Relaxed surfaces of Li6ZnPb (R-3m)

Miller indices refer to the conventional cell with roughly a = 4.6 Å, c = 22.5 Å. A slab's termination, or an adsorbate's site, needn't be the most stable one. Unless it was free, the lattice is the bulk crystal's, which may come from another functional.

A (01-12) slab (18 Li, 3 Pb and 3 Zn atoms), relaxed in r2SCAN+rVV10:
24
Lattice="4.6297 0 0 0 7.9449 0 0 0 25.6433" pbc="T T F"
Li 0 0.299 7.375
Li 0 3.13 7.962
Li 2.315 6.408 8.345
Pb 2.315 1.375 8.752
Zn 0 5.355 9.548
Li 0 0.008 9.998
Li 2.315 3.961 10.028
Li 0 2.542 10.684
Li 2.315 6.62 11.17
Li 2.315 1.325 11.695
Li 0 5.14 12.124
Zn 2.315 3.898 12.822
Pb 0 7.871 12.822
Li 0 2.656 13.519
Li 2.315 6.471 13.949
Li 2.315 1.176 14.474
Li 0 5.254 14.96
Li 2.315 3.835 15.615
Li 0 7.788 15.645
Zn 0 2.442 16.096
Pb 2.315 6.421 16.891
Li 2.315 1.388 17.298
Li 0 4.666 17.681
Li 0 7.497 18.269

A (01-12) slab (30 Li, 5 Pb and 5 Zn atoms), relaxed in r2SCAN+rVV10:
40
Lattice="4.6297 0 0 0 7.9449 0 0 0 33.1948" pbc="T T F"
Li 0 0.234 7.33
Li 0 3.053 8.007
Li 2.315 6.348 8.252
Pb 2.315 1.306 8.772
Zn 0 5.342 9.476
Li 0 0.014 9.956
Li 2.315 3.923 9.968
Li 0 2.521 10.814
Li 2.315 6.64 11.035
Li 2.315 1.296 11.752
Li 0 5.122 12.059
Zn 2.315 3.86 12.794
Pb 0 7.867 12.764
Li 0 2.624 13.753
Li 2.315 6.466 13.771
Li 2.315 1.086 14.598
Li 0 5.367 14.866
Li 2.315 3.805 15.618
Li 0 7.92 15.629
Zn 0 2.549 16.597
Pb 2.315 6.522 16.597
Li 2.315 1.293 17.576
Li 0 5.123 17.566
Li 0 7.677 18.328
Li 2.315 4.012 18.596
Li 0 2.474 19.442
Li 2.315 6.577 19.424
Zn 2.315 1.238 20.4
Pb 0 5.176 20.43
Li 0 7.921 21.136
Li 2.315 3.802 21.442
Li 2.315 6.404 22.16
Li 0 2.578 22.381
Li 2.315 1.175 23.227
Li 0 5.084 23.239
Zn 0 7.701 23.719
Pb 2.315 3.793 24.422
Li 2.315 6.695 24.943
Li 0 2.045 25.187
Li 0 4.864 25.865

A (01-18) slab (30 Li, 5 Pb and 5 Zn atoms), relaxed in r2SCAN+rVV10:
40
Lattice="4.6297 0 0 0 13.0497 0 0 0 23.868" pbc="T T F"
Li 2.315 1.538 6.849
Li 2.315 11.635 7.072
Li 2.315 7.816 7.386
Pb 0 0.167 7.471
Li 2.315 4.821 7.47
Li 0 3.039 7.571
Li 0 10.011 7.587
Zn 0 6.143 7.792
Li 2.315 0.013 9.389
Zn 2.315 3.025 9.434
Pb 2.315 9.797 9.407
Li 0 8.072 9.547
Li 0 11.525 9.692
Li 0 1.604 9.914
Li 0 4.575 9.851
Li 2.315 6.495 9.886
Li 0 9.706 11.585
Li 2.315 4.594 11.899
Pb 0 6.434 11.934
Li 2.315 11.376 11.894
Zn 0 12.959 11.934
Li 2.315 1.492 11.974
Li 2.315 8.275 11.969
Li 0 3.163 12.283
Li 2.315 6.373 13.982
Li 0 8.293 14.017
Li 0 11.265 13.954
Li 0 1.343 14.176
Li 0 4.796 14.321
Zn 2.315 9.844 14.434
Pb 2.315 3.072 14.461
Li 2.315 12.855 14.479
Zn 0 6.726 16.076
Li 0 2.857 16.281
Li 0 9.83 16.297
Li 2.315 8.048 16.398
Pb 0 12.701 16.397
Li 2.315 5.053 16.482
Li 2.315 1.234 16.796
Li 2.315 11.331 17.019

A (10-11) slab (36 Li, 6 Pb and 6 Zn atoms), relaxed in r2SCAN+rVV10:
48
Lattice="4.6297 0 0 0 15.2004 0 0 0 26.261" pbc="T T F"
Li 2.315 5.161 7.459
Li 0 13.193 7.606
Li 0 10.279 8.037
Zn 0 0.824 8.05
Li 2.315 2.37 8.063
Li 0 6.964 8.615
Pb 0 4.067 8.752
Li 2.315 14.796 8.86
Pb 2.315 11.935 8.967
Li 2.315 9.084 9.557
Li 2.315 6.126 10.199
Li 0 1.656 10.342
Li 0 13.849 10.326
Li 2.315 3.395 10.608
Li 0 11.127 10.576
Zn 0 8.249 10.948
Zn 2.315 0.686 11.407
Li 0 5.289 11.37
Li 2.315 13.188 11.611
Li 2.315 10.584 12.052
Li 2.315 7.715 12.45
Li 0 2.973 12.725
Li 0 0.082 12.832
Pb 2.315 4.858 13.13
Pb 0 12.458 13.13
Li 0 9.633 13.429
Li 0 6.742 13.536
Li 2.315 2.001 13.811
Li 2.315 14.332 14.209
Li 2.315 11.728 14.65
Li 0 4.426 14.891
Zn 2.315 9.029 14.854
Zn 0 1.466 15.313
Li 2.315 6.32 15.653
Li 0 13.789 15.685
Li 0 8.059 15.919
Li 0 11.067 15.935
Li 2.315 3.589 16.062
Li 2.315 0.632 16.704
Pb 2.315 12.98 17.294
Li 2.315 10.12 17.401
Pb 0 5.649 17.509
Li 0 2.752 17.646
Li 2.315 7.345 18.198
Zn 0 8.892 18.211
Li 0 14.637 18.224
Li 0 11.723 18.655
Li 2.315 4.554 18.802

A (10-11) slab (60 Li, 10 Pb and 10 Zn atoms), relaxed in r2SCAN+rVV10:
80
Lattice="4.6297 0 0 0 15.2004 0 0 0 34.155" pbc="T T F"
Li 2.315 5.104 7.553
Li 0 13.016 7.571
Zn 0 0.667 7.85
Li 2.315 2.3 8.149
Li 0 10.13 8.104
Li 0 6.945 8.733
Li 2.315 14.676 8.764
Pb 0 4.069 8.917
Pb 2.315 11.821 8.987
Li 2.315 8.99 9.649
Li 0 1.488 10.145
Li 2.315 6.014 10.25
Li 0 13.761 10.274
Li 2.315 3.37 10.635
Li 0 11.072 10.597
Zn 0 8.316 11.075
Zn 2.315 0.651 11.283
Li 0 5.56 11.568
Li 2.315 13.153 11.583
Li 2.315 10.528 12.072
Li 0 3.016 12.308
Li 2.315 7.684 12.562
Li 0 0.091 12.713
Pb 2.315 4.851 13.106
Pb 0 12.455 13.118
Li 0 9.615 13.584
Li 2.315 2.026 13.674
Li 0 6.782 14.064
Li 2.315 14.352 14.121
Li 2.315 11.698 14.602
Li 0 4.168 14.674
Zn 2.315 9.006 15.062
Zn 0 1.453 15.16
Li 2.315 6.305 15.571
Li 0 13.922 15.597
Li 0 11.243 16.037
Li 2.315 3.639 16.062
Li 0 8.376 16.54
Li 2.315 0.792 16.585
Pb 0 5.563 17.077
Pb 2.315 13.163 17.077
Li 0 2.749 17.615
Li 2.315 10.334 17.57
Li 2.315 7.486 18.093
Li 0 15.083 18.118
Li 2.315 4.821 18.584
Li 0 12.404 18.558
Zn 0 9.673 18.995
Zn 2.315 2.12 19.092
Li 0 6.958 19.481
Li 2.315 14.628 19.553
Li 2.315 11.974 20.034
Li 0 4.344 20.091
Li 2.315 9.099 20.481
Li 0 1.511 20.571
Pb 2.315 6.274 21.049
Pb 0 13.871 21.037
Li 0 11.035 21.442
Li 2.315 3.441 21.593
Li 0 8.11 21.846
Li 2.315 0.597 22.083
Li 0 5.566 22.587
Li 2.315 13.173 22.572
Zn 2.315 10.474 22.872
Zn 0 2.81 23.08
Li 2.315 7.755 23.52
Li 0 0.053 23.557
Li 2.315 5.112 23.905
Li 0 12.565 23.881
Li 0 9.638 24.01
Li 2.315 2.136 24.505
Pb 0 7.056 25.238
Pb 2.315 14.505 25.168
Li 0 4.181 25.422
Li 2.315 11.65 25.391
Li 2.315 8.825 26.006
Li 0 0.995 26.051
Zn 0 10.458 26.305
Li 2.315 6.022 26.602
Li 0 13.31 26.584

A (11-20) slab (30 Li, 5 Pb and 5 Zn atoms), relaxed in r2SCAN+rVV10:
40
Lattice="7.9449 0 0 -2.6979 7.5515 0 0 0 23.6795" pbc="T T F"
Li 2.472 0.984 7.082
Li 0.02 2.717 7.131
Li 5.227 4.834 7.131
Li 2.775 6.568 7.082
Pb 2.624 3.776 7.153
Li 5.099 1.976 7.408
Li 0.149 5.575 7.408
Zn 0 0 7.767
Zn -1.349 3.776 9.301
Pb 3.972 0 9.366
Li 1.456 1.923 9.53
Li 3.791 5.629 9.53
Li 3.956 2.901 9.571
Li 1.291 4.65 9.571
Li 6.597 1.06 9.69
Li -1.35 6.492 9.69
Zn 0 0 11.84
Li 2.585 0.887 11.84
Li 5.06 1.888 11.84
Li -0.139 2.839 11.84
Pb 2.624 3.776 11.84
Li 5.386 4.712 11.84
Li 0.187 5.663 11.84
Li 2.662 6.664 11.84
Li 6.597 1.06 13.99
Li -1.35 6.492 13.99
Li 1.456 1.923 14.149
Li 3.956 2.901 14.109
Li 1.291 4.65 14.109
Li 3.791 5.629 14.149
Pb 3.972 0 14.313
Zn -1.349 3.776 14.378
Zn 0 0 15.913
Li 5.099 1.976 16.272
Li 0.149 5.575 16.272
Li 0.02 2.717 16.548
Pb 2.624 3.776 16.526
Li 5.227 4.834 16.548
Li 2.472 0.984 16.597
Li 2.775 6.568 16.597

A (1 1 -2 18) slab (60 Li, 10 Pb and 10 Zn atoms), relaxed in r2SCAN+rVV10:
80
Lattice="8.0189 0 0 2.673 15.7762 0 0 0 25.1263" pbc="T T F"
Li 9.107 10.023 6.811
Li 8.451 13.529 7.272
Li 6.509 5.273 7.404
Li 5.462 8.742 7.63
Pb 6.791 11.322 7.76
Li 4.277 0.497 8.094
Li 3.99 11.385 8.13
Zn 5.409 2.914 8.156
Li 5.515 13.782 8.254
Li 2.667 3.252 8.41
Li 3.93 6.278 8.573
Li 1.168 6.59 8.735
Pb 2.763 8.994 8.812
Zn 1.691 0.7 9.02
Li 2.727 14.31 9.15
Li 7.963 9.241 9.288
Li 9.327 11.639 9.326
Li 6.905 1.135 9.461
Li 7.942 3.964 9.562
Pb 6.566 6.888 9.701
Zn 8.113 14.494 9.816
Li 5.361 9.847 10.13
Li 5.254 4.446 10.158
Li 6.683 12.299 10.354
Li 4.068 1.925 10.602
Pb 2.523 4.869 10.777
Zn 3.999 12.609 10.774
Li 5.498 14.997 10.768
Li 3.983 7.491 10.894
Li 1.347 2.267 11.143
Li 9.291 7.754 11.163
Li 2.732 10.256 11.352
Li 2.813 15.645 11.713
Li 7.905 5.424 11.835
Zn 8.017 10.548 11.812
Li 9.456 13.065 11.781
Pb 6.636 2.722 11.963
Li 5.429 0.115 12.202
Li 6.647 8.206 12.285
Li 5.204 5.673 12.39
Li 6.824 13.578 12.736
Li 5.382 11.045 12.841
Li 3.927 3.36 12.924
Pb 2.719 0.753 13.164
Li 2.573 6.187 13.345
Zn 4.011 8.703 13.315
Li 4.123 13.827 13.292
Li 1.197 3.606 13.414
Li 9.296 8.996 13.775
Li 8.008 1.208 13.983
Li 2.738 11.497 13.964
Li 8.045 11.76 14.233
Pb 9.505 14.382 14.349
Li 6.53 4.254 14.359
Zn 8.029 6.642 14.352
Li 5.288 1.55 14.524
Li 5.345 6.952 14.772
Li 6.667 9.405 14.996
Li 6.774 14.805 14.968
Zn 3.916 4.757 15.311
Pb 5.462 12.363 15.425
Li 4.086 15.287 15.564
Li 2.45 2.34 15.666
Li 2.702 7.612 15.8
Li 4.065 10.01 15.839
Li 1.282 4.941 15.977
Zn 7.664 2.775 16.106
Pb 9.265 10.258 16.315
Li 2.841 12.661 16.391
Li 8.098 12.974 16.554
Li 6.689 0.223 16.716
Li 6.513 5.469 16.872
Zn 3.947 0.561 16.971
Li 5.079 2.978 17.032
Li 8.038 7.867 16.996
Pb 5.238 7.929 17.366
Li 6.567 10.509 17.497
Li 5.52 13.978 17.722
Li 3.577 5.722 17.854
Li 2.921 9.228 18.315

A (10-14) slab (24 Li, 4 Pb and 4 Zn atoms), relaxed in r2SCAN+rVV10 with the first 16 atoms held:
32
Lattice="4.6297 0 0 0 9.1955 0 0 0 25.9673" pbc="T T F"
Li 0 2.274 10.472
Li 0 6.768 10.546
Li 2.315 9.163 10.477
Li 2.315 4.462 10.552
Zn 0 4.533 12.143
Li 2.315 6.958 12.053
Pb 0 9.131 12.143
Li 2.315 2.109 12.233
Li 0 2.299 13.74
Li 2.315 4.605 13.735
Li 0 6.793 13.814
Li 2.315 9.099 13.809
Li 0 0.094 15.316
Pb 2.315 2.267 15.405
Zn 2.315 6.864 15.405
Li 0 4.44 15.495
Li 0 6.841 7.13
Li 2.315 4.343 7.168
Li 2.315 0.066 7.273
Li 0 2.177 7.352
Pb 2.315 6.759 8.737
Zn 2.315 2.249 8.882
Li 0 4.644 8.962
Li 0 8.957 9.085
Li 0 6.813 16.612
Li 2.315 0.031 17.131
Li 2.315 4.539 17.113
Li 0 2.301 17.441
Zn 0 8.38 18.426
Pb 0 5.12 18.713
Li 2.315 6.79 18.795
Li 2.315 3.975 19.887

A (21-31) slab (84 Li, 14 Pb and 14 Zn atoms), relaxed in r2SCAN+rVV10:
112
Lattice="12.2008 0 0 -5.0767 15.057 0 0 0 25.004" pbc="T T F"
Li 10.837 1.914 7.391
Li 8.143 9.592 7.433
Li 4.519 14.18 7.541
Li 9.068 4.168 7.625
Pb 7.966 1.325 7.702
Li 7.139 6.693 7.743
Li 6.412 11.812 7.833
Li 6.221 3.501 8.04
Pb 5.44 8.855 7.97
Li 3.555 10.956 8.118
Zn 7.088 14.593 8.154
Li 5.24 0.692 8.336
Li 2.763 8.077 8.312
Li 1.932 13.516 8.402
Li 1.792 4.568 8.546
Li 4.538 5.896 8.53
Li -0.716 12.049 8.659
Zn 3.754 2.84 9.272
Li 0.114 6.801 9.262
Zn 1.07 10.023 9.25
Li -2.502 14.278 9.263
Li 1.056 1.693 9.41
Pb -0.779 3.922 9.409
Li -1.6 9.195 9.415
Pb -3.342 11.433 9.476
Li 9.595 6.134 9.711
Li 8.788 2.945 9.922
Zn 4.473 12.878 9.928
Li 10.463 0.829 9.966
Zn 7.108 5.195 10.007
Li 7.791 8.499 10.027
Li 6.157 10.608 10.194
Li 7.89 0.036 10.253
Li 7.086 13.416 10.303
Li 5.392 7.395 10.535
Li 6.251 2.095 10.593
Li 3.678 9.452 10.596
Pb 2.635 6.48 10.734
Pb 0.089 14.048 10.695
Li 2.049 11.908 10.771
Li 4.649 4.473 11.009
Li 1.784 3.649 11.22
Li 3.465 1.21 11.321
Li -0.734 11.094 11.286
Li 0.858 8.604 11.383
Li -0.012 5.577 11.682
Zn -1.729 7.744 11.731
Li -2.518 13.086 11.712
Zn 0.878 0.267 11.892
Li 9.649 4.482 11.899
Li -0.726 2.512 11.95
Li -3.257 9.979 12.019
Li 7.914 6.782 12.333
Pb 8.751 1.615 12.417
Li 5.385 14.299 12.395
Li 7.249 11.898 12.458
Li 2.607 13.888 12.546
Pb 6.182 9.114 12.587
Li 4.471 11.488 12.609
Li 7.019 3.948 12.671
Li 5.989 0.75 12.985
Li 5.284 6.247 13.105
Li 3.458 8.217 13.054
Zn 1.854 10.462 13.112
Zn 4.461 2.985 13.273
Li 2.744 5.152 13.322
Li 0.173 12.7 13.292
Li 1.875 2.126 13.62
Li -0.733 9.519 13.683
Li -1.61 14.692 13.718
Li 0.948 7.08 13.784
Li -1.917 6.256 13.995
Li -4.394 13.878 14.233
Pb 0.097 4.249 14.269
Pb -2.434 11.738 14.309
Li 11.255 1.277 14.408
Li 8.682 8.634 14.411
Li 9.54 3.334 14.469
Li 2.77 12.37 14.701
Li 8.776 0.121 14.81
Li 7.043 10.693 14.751
Li 7.142 2.23 14.977
Zn 7.825 5.534 14.997
Li 4.47 9.9 15.038
Li 6.145 7.784 15.082
Zn 5.384 12.908 15.076
Li 5.338 4.595 15.293
Pb 0.998 14.353 15.528
Li 4.332 1.534 15.589
Pb 3.511 6.807 15.595
Li 1.676 9.036 15.594
Li 2.618 3.928 15.741
Zn -1.022 7.889 15.732
Li 0.157 11.509 15.741
Zn 1.662 0.706 15.754
Li -1.629 13.737 16.345
Li 10.395 4.833 16.474
Li 0.94 6.161 16.458
Li 7.924 12.27 16.602
Li -0.031 2.652 16.692
Li -2.508 10.037 16.668
Zn 2.768 11.193 16.85
Li 6.301 14.83 16.886
Pb 9.493 1.874 17.034
Li 8.712 7.228 16.964
Li 3.444 13.975 17.171
Li 7.794 4.036 17.261
Pb 6.966 9.404 17.302
Li 5.864 6.561 17.379
Li 5.337 11.606 17.463
Li 6.79 1.137 17.571
Li 4.096 8.816 17.613

A (21-34) slab (42 Li, 7 Pb and 7 Zn atoms), relaxed in r2SCAN+rVV10:
56
Lattice="7.9449 0 0 2.6979 11.9483 0 0 0 24.6967" pbc="T T F"
Li 6.975 4.82 7.155
Li 5.628 7.705 7.232
Pb 4.274 5.293 7.732
Li 2.993 8.743 8.017
Li 5.469 2.473 8.111
Li 2.498 3.147 8.376
Li 1.582 6.046 8.423
Li 6.703 11.779 8.443
Li 8.058 9.003 8.75
Zn 9.417 11.457 8.653
Pb 5.388 9.548 9.433
Li 1.359 0.422 9.497
Zn 7.943 3.857 9.56
Li 6.698 6.507 9.587
Li 4.076 7.086 9.982
Li 5.293 4.197 10.185
Li 6.719 1.453 10.398
Li 2.717 10.016 10.454
Pb 3.83 1.742 10.624
Li 2.746 4.785 10.642
Zn 9.368 7.632 10.675
Li 7.869 10.881 10.917
Li 1.251 2.486 11.654
Li 6.851 8.366 11.696
Li 5.328 11.244 11.723
Li 8.076 5.41 11.79
Li 4.223 8.679 12.214
Zn 0 0 12.348
Pb 5.321 5.974 12.348
Li 6.42 3.27 12.483
Li 2.567 6.538 12.907
Li 5.315 0.704 12.974
Li 3.792 3.582 13
Li 9.392 9.462 13.043
Li 2.774 1.067 13.78
Zn 1.275 4.316 14.022
Li 7.897 7.163 14.054
Pb 6.813 10.206 14.073
Li 7.926 1.933 14.243
Li 3.924 10.495 14.298
Li 5.35 7.751 14.512
Li 6.567 4.862 14.714
Li 3.945 5.441 15.109
Zn 2.7 8.091 15.137
Li 9.284 11.526 15.2
Pb 5.255 2.4 15.263
Li 2.585 2.946 15.947
Zn 1.226 0.491 16.044
Li 3.94 0.17 16.253
Li 9.061 5.902 16.274
Li 8.144 8.802 16.32
Li 5.174 9.475 16.585
Li 7.65 3.206 16.68
Pb 6.368 6.656 16.964
Li 5.015 4.244 17.465
Li 3.668 7.128 17.542

A (21-34) slab (66 Li, 11 Pb and 11 Zn atoms), relaxed in r2SCAN+rVV10:
88
Lattice="7.9449 0 0 2.6979 11.9483 0 0 0 30.5488" pbc="T T F"
Li 6.933 4.842 7.211
Li 5.579 7.746 7.183
Pb 4.213 5.363 7.814
Li 2.932 8.589 7.987
Li 5.46 2.483 8.123
Li 2.518 3.17 8.395
Li 6.713 11.779 8.42
Li 1.508 5.998 8.551
Zn 9.399 11.351 8.585
Li 7.998 8.967 8.734
Pb 5.299 9.583 9.337
Li 1.326 0.445 9.365
Zn 7.95 3.752 9.562
Li 6.61 6.499 9.568
Li 4.03 7.148 10.114
Li 5.312 4.175 10.209
Li 6.695 1.335 10.361
Li 2.694 10.015 10.426
Pb 3.853 1.748 10.622
Li 2.783 4.765 10.746
Zn 9.317 7.666 10.747
Li 7.803 10.832 10.917
Li 1.266 2.399 11.634
Li 6.756 8.36 11.562
Li 5.257 11.325 11.608
Li 8.096 5.401 11.715
Li 4.262 8.849 12.34
Pb 5.352 5.966 12.367
Zn 10.615 11.916 12.394
Li 6.55 3.146 12.477
Li 5.304 0.647 12.999
Li 3.904 3.569 13.028
Li 9.374 9.479 13.019
Li 2.626 6.582 13.063
Li 2.748 1.112 13.797
Pb 6.696 10.154 13.771
Zn 1.332 4.198 13.871
Li 7.817 7.195 13.891
Li 8.013 1.777 14.518
Li 3.963 10.716 14.532
Li 6.685 4.809 14.591
Li 5.291 7.753 14.591
Pb 5.321 2.386 15.274
Li 4.141 5.328 15.281
Zn 2.698 8.36 15.274
Li 9.2 11.393 15.267
Li 2.629 2.996 16.031
Li 1.433 6.004 16.017
Li 8.05 8.968 15.958
Li 6.656 11.912 15.957
Zn 1.366 0.575 16.677
Li 5.524 9.526 16.658
Li 7.895 3.661 16.752
Pb 6.645 6.567 16.778
Li 6.739 1.203 17.52
Li 5.339 4.126 17.55
Li 3.967 7.242 17.53
Li 2.769 10.139 17.486
Li 4.093 1.627 18.072
Zn 2.725 4.805 18.155
Li 9.079 7.872 18.208
Pb 7.989 10.755 18.181
Li 5.245 11.32 18.833
Li 1.432 2.374 18.914
Li 8.083 5.396 18.941
Li 6.584 8.36 18.986
Li 5.538 5.889 19.632
Li 7.86 0.008 19.803
Zn 4.023 9.055 19.802
Pb 6.789 3.025 19.927
Li 2.702 6.706 20.123
Li 3.947 3.437 20.188
Li 5.331 0.597 20.34
Li 9.311 9.573 20.435
Zn 2.692 1.021 20.987
Li 6.73 10.222 20.98
Li 1.372 4.327 21.184
Pb 8.041 7.138 21.212
Li 5.343 7.754 21.815
Zn 3.942 5.369 21.964
Li 3.888 10.722 21.998
Li 6.628 4.942 22.129
Li 8.125 1.602 22.153
Li 5.183 2.29 22.426
Li 2.464 8.132 22.561
Pb 9.127 11.358 22.735
Li 6.408 11.879 23.337
Li 7.762 8.975 23.366

A (0001) slab (12 Li, 2 Pb and 2 Zn atoms), relaxed in r2SCAN+rVV10 with the first 6 atoms held:
16
Lattice="4.6297 0 0 -2.3149 4.0095 0 0 0 28.2258" pbc="T T F"
Pb 0 2.673 11.818
Li 0 0 12.813
Li 2.315 1.336 13.534
Li 0 2.673 14.692
Zn 0 0 15.559
Li 2.315 1.336 16.426
Li 0 0 7.159
Zn 2.315 1.336 8.268
Li 0 2.673 8.861
Li 0 0 10.076
Li 2.315 1.336 10.89
Li 0 2.673 17.541
Li 0 0 18.27
Pb 2.315 1.336 19.392
Li 0 2.673 20.133
Li 0 0 20.853

A (10-13) slab (54 Li, 9 Pb and 9 Zn atoms), relaxed in r2SCAN+rVV10 with the first 28 atoms held:
72
Lattice="4.6297 0 0 -2.3149 25.4652 0 0 0 24.9028" pbc="T T F"
Li 2.315 24.943 10.522
Li 2.315 13.434 10.625
Zn 2.315 1.894 10.744
Li 0 15.819 10.863
Li 0 4.31 10.966
Li 2.315 18.106 11.154
Pb 2.315 6.454 11.333
Li 0 20.266 11.512
Li 0 8.598 11.7
Li 2.315 22.554 11.803
Zn 2.315 11.014 11.922
Li 0 24.938 12.041
Li 0 13.43 12.144
Li 0 1.761 12.332
Pb 2.315 15.573 12.511
Li 2.315 3.921 12.69
Li 0 17.717 12.878
Li 0 6.208 12.981
Zn 2.315 20.133 13.1
Li 2.315 8.593 13.219
Li 0 22.549 13.322
Li 0 10.881 13.51
Pb 2.315 24.693 13.689
Li 2.315 13.04 13.868
Li 2.315 1.372 14.056
Li 0 15.328 14.159
Zn 0 3.788 14.278
Li 2.315 17.713 14.397
Li 2.315 5.254 6.627
Li 2.315 14.038 7.213
Li 2.315 2.378 7.417
Zn 0 0.768 7.637
Pb 0 4.004 7.676
Li 0 16.289 7.713
Li 2.315 18.374 8.056
Li 0 20.58 8.113
Li 2.315 23.297 8.282
Li 2.315 11.525 8.634
Zn 0 9.53 8.812
Pb 0 13.61 8.8
Li 0 25.278 8.798
Li 2.315 4.423 9.346
Li 0 6.574 9.31
Li 2.315 15.762 9.483
Li 0 2.118 9.594
Zn 0 18.279 9.586
Li 2.315 20.726 9.914
Li 2.315 8.932 10.039
Pb 0 22.716 10.036
Li 0 11.339 10.524
Li 2.315 6.202 14.411
Li 0 19.874 14.59
Li 2.315 22.192 14.949
Pb 0 8.38 15.02
Li 2.315 10.487 15.07
Zn 0 12.866 15.435
Li 0 24.481 15.39
Li 2.315 15.371 15.533
Li 0 1.356 15.597
Li 2.315 3.566 15.938
Li 0 5.729 16.199
Pb 0 17.536 16.223
Zn 0 21.866 16.246
Li 2.315 19.683 16.445
Li 2.315 8.068 16.612
Li 0 10.574 16.895
Li 2.315 12.764 16.975
Pb 2.315 1.096 17.231
Li 0 14.862 17.303
Li 2.315 24.586 17.269
Li 2.315 17.108 17.808
Li 0 2.283 18.274

A (1 0 -1 10) slab (36 Li, 6 Pb and 6 Zn atoms), relaxed in r2SCAN+rVV10:
48
Lattice="4.6297 0 0 0 15.3166 0 0 0 25.9017" pbc="T T F"
Li 0 0.371 6.632
Li 0 5.677 7.533
Li 2.315 12.9 7.498
Pb 2.315 0.293 8.156
Li 2.315 3.212 8.282
Zn 0 8.271 8.434
Li 0 11.058 8.727
Li 0 14.03 9.101
Li 2.315 6.245 9.242
Li 0 1.438 9.307
Li 2.315 9.262 9.406
Pb 0 4.147 9.91
Zn 2.315 11.975 10.011
Li 0 6.886 10.577
Li 2.315 14.566 10.715
Li 2.315 2.033 10.783
Li 0 9.567 11.222
Li 2.315 4.789 11.534
Li 0 12.518 11.499
Zn 0 0.067 11.936
Pb 2.315 7.707 11.918
Li 2.315 10.558 12.352
Li 0 2.746 12.455
Li 0 5.64 12.836
Li 2.315 13.175 13.066
Li 2.315 0.752 13.446
Li 0 8.257 13.55
Zn 2.315 3.432 13.965
Pb 0 11.108 13.984
Li 2.315 6.297 14.403
Li 0 14.026 14.367
Li 2.315 9.248 14.68
Li 0 1.465 15.119
Li 0 4.249 15.187
Li 2.315 11.929 15.325
Zn 0 6.84 15.891
Pb 2.315 14.669 15.992
Li 0 9.553 16.496
Li 2.315 2.061 16.595
Li 0 12.57 16.66
Li 2.315 4.785 16.801
Li 2.315 7.758 17.175
Zn 2.315 10.544 17.468
Li 0 0.287 17.619
Pb 0 3.205 17.746
Li 0 5.915 18.404
Li 2.315 13.138 18.369
Li 2.315 3.127 19.27

A (1 1 -2 15) slab (54 Li, 9 Pb and 9 Zn atoms), relaxed in r2SCAN+rVV10 with the first 26 atoms held:
72
Lattice="8.0189 0 0 -1.3365 13.782 0 0 0 25.5231" pbc="T T F"
Li 2.673 13.329 10.773
Zn 2.673 7.95 10.98
Li 2.673 2.571 11.187
Li 1.336 10.993 11.424
Li 1.336 5.535 11.509
Pb 1.336 0.087 11.608
Li 0 8.42 11.708
Li 0 2.962 11.793
Li 6.682 11.385 12.03
Zn 6.682 6.006 12.237
Li 6.682 0.627 12.444
Li 5.346 9.049 12.681
Li 5.346 3.591 12.765
Pb 4.009 11.925 12.865
Li 4.009 1.018 13.049
Li 4.009 6.476 12.965
Li 2.673 9.441 13.286
Zn 2.673 4.062 13.493
Li 1.336 12.465 13.7
Li 1.336 7.105 13.937
Li 1.336 1.647 14.022
Pb 0 9.981 14.122
Li 0 4.532 14.222
Li 6.682 12.856 14.306
Li 6.682 7.497 14.543
Zn 6.682 2.118 14.75
Li -0.35 4.77 7.147
Li 7.072 8.473 7.268
Li 5.59 11.324 7.786
Zn -1.125 13.684 7.757
Li 5.394 0.321 8.002
Pb 5.445 6.294 7.974
Li 4.163 3.707 8.071
Li 4.2 8.816 8.263
Li 2.667 6.4 8.355
Zn 2.97 11.62 8.736
Li 2.574 1.168 8.923
Li 1.372 9.417 9.063
Pb 1.453 4.058 9.16
Li 0.244 12.062 9.201
Li -0.048 6.763 9.424
Li -0.108 1.778 9.463
Zn 6.738 9.74 9.704
Li 6.651 4.405 9.797
Li 5.425 12.963 10.191
Pb 5.258 2.021 10.264
Li 4 4.984 10.484
Li 5.354 7.493 10.451
Li 4.123 10.299 10.591
Li 5.376 10.494 14.95
Li 3.902 13.571 15.119
Li 5.35 5.087 15.238
Li 3.998 2.571 15.286
Pb 4.061 8.031 15.446
Li 2.639 10.913 15.466
Zn 2.611 0.294 16.034
Li 2.687 5.671 15.961
Li 1.376 3.3 16.304
Li 1.429 8.423 16.361
Pb -0.107 6.038 16.579
Li -0.167 11.684 16.575
Li -0.031 0.613 16.66
Li 6.693 8.804 16.73
Zn 5.041 12.203 16.961
Li 6.692 3.668 17.36
Li 5.171 1.23 17.474
Li 5.177 6.332 17.657
Li 4.017 9.746 17.673
Pb 3.914 3.75 17.767
Li 2.416 12.468 17.924
Li 2.269 1.578 18.447
Li 1.653 5.212 18.594
